Relaxed structures from a DFT study of Pt on Si's site in SiC (P63mc)

They can include metastable forms and reference structures, such as a clean host or a free molecule. Learned potentials proposed many of the starting structures, and made any amorphous part.

A periodic cell (C200PtSi199, charge -1, net moment 3 μB), relaxed in r2SCAN:
400
Lattice="15.3894 0 0 -7.6947 13.3276 0 0 0 20.1543" pbc="T T T"
Si -0.001 0 0
Si 6.155 0 -0.001
Si 9.233 0 -0.001
Si -1.539 2.666 0
Si 1.538 2.666 0
Si 7.694 2.667 -0.001
Si -3.079 5.332 0
Si -0.001 5.331 0
Si 3.078 5.332 0
Si 6.155 5.332 0.001
Si 9.233 5.332 0.001
Si -4.618 7.997 0.001
Si 4.617 7.997 0.001
Si 7.694 7.997 0.001
Si -6.157 10.662 0.001
Si -3.079 10.662 -0.001
Si -0.001 10.662 -0.001
Si 3.078 10.662 -0.001
Si 6.155 10.662 0.001
C -0.001 -0.001 1.886
C 6.156 0 1.886
C 9.233 0 1.886
C 1.54 2.665 1.885
C 4.62 2.667 1.881
C 7.694 2.666 1.887
C 10.768 2.667 1.881
C 13.848 2.665 1.885
C -3.08 5.332 1.886
C -0.001 5.334 1.885
C 3.078 5.332 1.886
C 6.156 5.332 1.889
C 9.233 5.332 1.889
C -4.618 7.997 1.889
C -1.543 8 1.881
C 1.542 8 1.881
C 4.617 7.997 1.889
C 7.694 7.997 1.889
C -6.156 10.662 1.889
C -3.079 10.662 1.887
C -0.001 10.663 1.886
C 3.078 10.662 1.887
C 6.155 10.662 1.889
C -4.617 13.324 1.881
C 4.616 13.324 1.881
Si -0.001 1.776 2.52
Si 3.084 1.774 2.51
Si 6.156 1.778 2.518
Si 9.233 1.778 2.518
Si 12.304 1.774 2.51
Si -1.54 4.443 2.52
Si 1.539 4.443 2.52
Si 4.616 4.442 2.52
Si 7.694 4.443 2.521
Si 10.773 4.442 2.52
Si -3.077 7.108 2.52
Si -0.001 7.116 2.51
Si 3.076 7.108 2.52
Si 6.155 7.108 2.521
Si 9.233 7.108 2.521
Si -4.617 9.774 2.521
Si -1.54 9.774 2.518
Si 1.539 9.774 2.518
Si 4.616 9.774 2.521
Si 7.694 9.774 2.521
Si -6.156 12.44 2.52
Si -3.078 12.439 2.518
Si -0.001 12.44 2.519
Si 3.077 12.439 2.518
Si 6.155 12.441 2.52
C -0.001 1.775 4.408
C 3.094 1.768 4.389
C 6.158 1.776 4.411
C 9.23 1.777 4.411
C 12.294 1.768 4.389
C -1.542 4.444 4.409
C 1.541 4.444 4.408
C 4.616 4.442 4.414
C 7.694 4.443 4.415
C 10.772 4.442 4.414
C -3.078 7.109 4.414
C -0.001 7.128 4.389
C 3.077 7.109 4.414
C 6.155 7.108 4.416
C 9.233 7.108 4.416
C -4.617 9.774 4.415
C -1.54 9.777 4.411
C 1.539 9.777 4.411
C 4.616 9.774 4.415
C 7.694 9.774 4.416
C -6.156 12.44 4.414
C -3.076 12.437 4.411
C -0.001 12.44 4.412
C 3.075 12.437 4.411
C 6.154 12.44 4.414
Si -0.001 0.005 5.042
Si 3.081 0.001 5.038
Si 6.156 0 5.037
Si 9.233 0 5.037
Si 12.307 0.001 5.038
Si 1.549 2.66 5.025
Si 4.618 2.663 5.038
Si 7.694 2.665 5.038
Si 10.771 2.663 5.038
Si 13.839 2.66 5.025
Si -3.074 5.329 5.042
Si -0.001 5.344 5.025
Si 3.073 5.329 5.042
Si 6.154 5.33 5.04
Si 9.234 5.33 5.04
Si -4.616 7.997 5.04
Si -1.538 8 5.038
Si 1.536 8 5.038
Si 4.614 7.997 5.04
Si 7.694 7.997 5.04
Si -6.156 10.664 5.04
Si -3.077 10.663 5.038
Si -0.001 10.663 5.037
Si 3.076 10.663 5.038
Si 6.155 10.664 5.04
C 6.158 -0.001 6.926
C 9.23 -0.001 6.926
C 1.702 2.571 6.858
C 13.686 2.571 6.858
C 4.644 2.665 6.927
C 7.694 2.666 6.927
C 10.744 2.665 6.927
C 3.081 5.334 6.929
C 6.157 5.333 6.929
C 9.231 5.333 6.929
C 12.307 5.334 6.929
C -0.001 5.521 6.858
C -1.552 8.022 6.927
C 1.551 8.022 6.927
C 4.619 7.998 6.929
C 7.694 7.997 6.928
C 10.77 7.998 6.929
C -3.078 10.663 6.927
C -0.001 10.666 6.926
C 3.077 10.663 6.927
C 6.155 10.66 6.929
C 9.233 10.66 6.929
C -4.602 13.305 6.927
C 4.601 13.305 6.927
C 7.694 13.324 6.929
Pt -0.001 3.555 7.546
Si 1.549 0.879 7.557
Si 4.618 0.888 7.555
Si 7.694 0.889 7.556
Si 10.77 0.888 7.555
Si 13.839 0.878 7.557
Si 3.092 3.55 7.557
Si 6.163 3.554 7.557
Si 9.226 3.554 7.557
Si 12.297 3.55 7.558
Si -1.543 6.235 7.557
Si 1.542 6.235 7.557
Si 4.614 6.219 7.557
Si 7.694 6.221 7.558
Si 10.774 6.219 7.557
Si -3.081 8.892 7.557
Si -0.001 8.888 7.555
Si 3.08 8.892 7.557
Si 6.156 8.885 7.558
Si 9.233 8.885 7.558
Si -4.613 11.545 7.557
Si 4.612 11.545 7.557
Si -1.539 11.551 7.556
Si 1.538 11.551 7.556
Si 7.694 11.553 7.557
C 1.542 0.888 9.457
C 4.617 0.888 9.454
C 7.694 0.889 9.454
C 10.771 0.888 9.454
C 13.846 0.888 9.457
C 3.08 3.552 9.457
C 6.157 3.555 9.455
C 9.231 3.555 9.455
C 12.308 3.552 9.457
C -1.539 6.224 9.457
C 1.538 6.224 9.457
C 4.616 6.22 9.455
C 7.694 6.22 9.455
C 10.772 6.22 9.455
C -3.08 8.887 9.455
C -0.001 8.887 9.454
C 3.078 8.887 9.455
C 6.156 8.885 9.455
C 9.233 8.885 9.455
C -4.617 11.549 9.455
C 4.615 11.549 9.455
C -1.54 11.551 9.454
C 1.538 11.551 9.454
C 7.694 11.551 9.455
C -0.001 3.554 9.644
Si -0.001 0.007 10.074
Si 3.076 0.002 10.076
Si 6.155 0.001 10.075
Si 9.234 0.001 10.075
Si 12.312 0.002 10.076
Si 1.542 2.664 10.099
Si 4.615 2.666 10.076
Si 7.694 2.666 10.076
Si 10.774 2.666 10.076
Si 13.846 2.664 10.099
Si -3.073 5.328 10.074
Si -0.001 5.336 10.098
Si 3.072 5.328 10.074
Si 6.154 5.331 10.076
Si 9.234 5.331 10.076
Si -4.617 7.996 10.076
Si -1.539 7.996 10.076
Si 1.538 7.996 10.076
Si 4.616 7.996 10.076
Si 7.694 7.997 10.076
Si -6.157 10.664 10.076
Si -3.079 10.662 10.076
Si -0.001 10.662 10.075
Si 3.078 10.662 10.076
Si 6.156 10.664 10.076
C -0.001 0.001 11.968
C 3.08 -0.001 11.97
C 6.156 0 11.967
C 9.233 0 11.967
C 12.308 -0.001 11.97
C 1.552 2.658 11.995
C 4.619 2.664 11.97
C 7.694 2.665 11.968
C 10.77 2.664 11.97
C 13.836 2.658 11.995
C -3.078 5.331 11.968
C -0.001 5.347 11.995
C 3.077 5.331 11.968
C 6.155 5.331 11.967
C 9.233 5.331 11.967
C -4.617 7.997 11.967
C -1.539 8 11.97
C 1.538 8 11.97
C 4.616 7.997 11.967
C 7.694 7.997 11.967
C -6.156 10.663 11.967
C -3.078 10.663 11.968
C -0.001 10.663 11.967
C 3.077 10.663 11.968
C 6.155 10.663 11.967
Si -0.001 1.778 12.602
Si 3.083 1.774 12.608
Si 6.156 1.777 12.597
Si 9.233 1.777 12.597
Si 12.305 1.774 12.608
Si -1.539 4.442 12.602
Si 1.538 4.442 12.602
Si 4.615 4.442 12.596
Si 7.694 4.443 12.595
Si 10.773 4.442 12.596
Si -3.077 7.108 12.596
Si -0.001 7.115 12.608
Si 3.076 7.108 12.596
Si 6.155 7.108 12.595
Si 9.234 7.108 12.595
Si -4.617 9.774 12.595
Si -1.54 9.774 12.597
Si 1.539 9.774 12.597
Si 4.616 9.774 12.595
Si 7.694 9.775 12.595
Si -6.156 12.441 12.596
Si -3.078 12.439 12.597
Si -0.001 12.44 12.595
Si 3.077 12.439 12.596
Si 6.155 12.441 12.596
C -0.001 1.776 14.5
C 3.083 1.774 14.503
C 6.156 1.777 14.494
C 9.232 1.777 14.494
C 12.306 1.774 14.503
C -1.54 4.444 14.5
C 1.539 4.444 14.5
C 4.616 4.442 14.494
C 7.694 4.443 14.493
C 10.772 4.442 14.494
C -3.078 7.109 14.494
C -0.001 7.115 14.503
C 3.077 7.109 14.494
C 6.155 7.109 14.492
C 9.233 7.108 14.492
C -4.617 9.774 14.493
C -1.54 9.775 14.494
C 1.538 9.775 14.494
C 4.616 9.774 14.493
C 7.694 9.774 14.492
C -6.156 12.44 14.494
C -3.078 12.439 14.494
C -0.001 12.44 14.493
C 3.076 12.439 14.494
C 6.155 12.44 14.494
Si -0.001 0 15.117
Si 3.079 -0.001 15.118
Si 6.156 0 15.115
Si 9.233 0 15.115
Si 12.31 -0.001 15.118
Si 1.54 2.665 15.118
Si 4.618 2.665 15.118
Si 7.694 2.666 15.115
Si 10.77 2.665 15.118
Si 13.849 2.665 15.118
Si -3.078 5.331 15.117
Si -0.001 5.333 15.118
Si 3.077 5.331 15.117
Si 6.155 5.331 15.115
Si 9.233 5.331 15.115
Si -4.617 7.997 15.115
Si -1.54 7.999 15.118
Si 1.539 7.999 15.118
Si 4.616 7.997 15.115
Si 7.694 7.997 15.115
Si -6.156 10.663 15.115
Si -3.078 10.663 15.115
Si -0.001 10.663 15.115
Si 3.077 10.663 15.115
Si 6.155 10.663 15.115
C -0.001 -0.001 17.006
C 3.077 -0.001 17.007
C 6.155 0 17.005
C 9.233 0 17.004
C 12.311 -0.001 17.007
C -1.54 2.666 17.007
C 1.539 2.666 17.007
C 4.618 2.667 17.007
C 7.694 2.666 17.004
C 10.771 2.667 17.007
C -3.079 5.332 17.006
C -0.001 5.332 17.007
C 3.078 5.332 17.006
C 6.156 5.332 17.004
C 9.233 5.332 17.004
C -4.618 7.997 17.004
C -1.541 7.998 17.007
C 1.54 7.998 17.007
C 4.617 7.997 17.004
C 7.694 7.997 17.004
C -6.157 10.662 17.004
C -3.079 10.662 17.004
C -0.001 10.663 17.005
C 3.078 10.662 17.004
C 6.156 10.662 17.004
Si 1.538 0.889 17.636
Si 4.616 0.889 17.635
Si 7.694 0.889 17.635
Si 10.772 0.889 17.635
Si 13.85 0.889 17.636
Si -0.001 3.554 17.636
Si 3.078 3.555 17.636
Si 6.156 3.555 17.635
Si 9.232 3.555 17.635
Si 12.311 3.555 17.636
Si -1.54 6.22 17.636
Si 1.539 6.22 17.636
Si 4.617 6.22 17.636
Si 7.694 6.22 17.635
Si 10.772 6.22 17.636
Si -3.08 8.886 17.635
Si -0.001 8.886 17.635
Si 3.079 8.886 17.635
Si 6.155 8.885 17.635
Si 9.233 8.885 17.635
Si -4.618 11.55 17.635
Si 4.617 11.55 17.635
Si -1.54 11.551 17.635
Si 1.539 11.551 17.635
Si 7.694 11.55 17.636
C 1.538 0.888 19.53
C 4.617 0.889 19.529
C 7.694 0.889 19.53
C 10.772 0.889 19.529
C 13.85 0.888 19.53
C -0.001 3.554 19.53
C 3.078 3.555 19.53
C 6.157 3.556 19.529
C 9.232 3.556 19.529
C 12.31 3.555 19.53
C -1.54 6.22 19.53
C 1.539 6.22 19.53
C 4.617 6.22 19.53
C 7.694 6.221 19.531
C 10.771 6.221 19.53
C -3.08 8.886 19.529
C -0.001 8.886 19.529
C 3.079 8.886 19.529
C 6.156 8.885 19.531
C 9.233 8.885 19.531
C -4.618 11.549 19.529
C 4.617 11.549 19.529
C 7.694 11.55 19.53
C -1.54 11.551 19.53
C 1.539 11.551 19.53
Si 4.618 2.667 20.152
Si 10.771 2.667 20.152
Si -1.541 7.998 20.152
Si 1.54 7.998 20.152
Si -4.618 13.326 20.152
Si 4.617 13.326 20.152
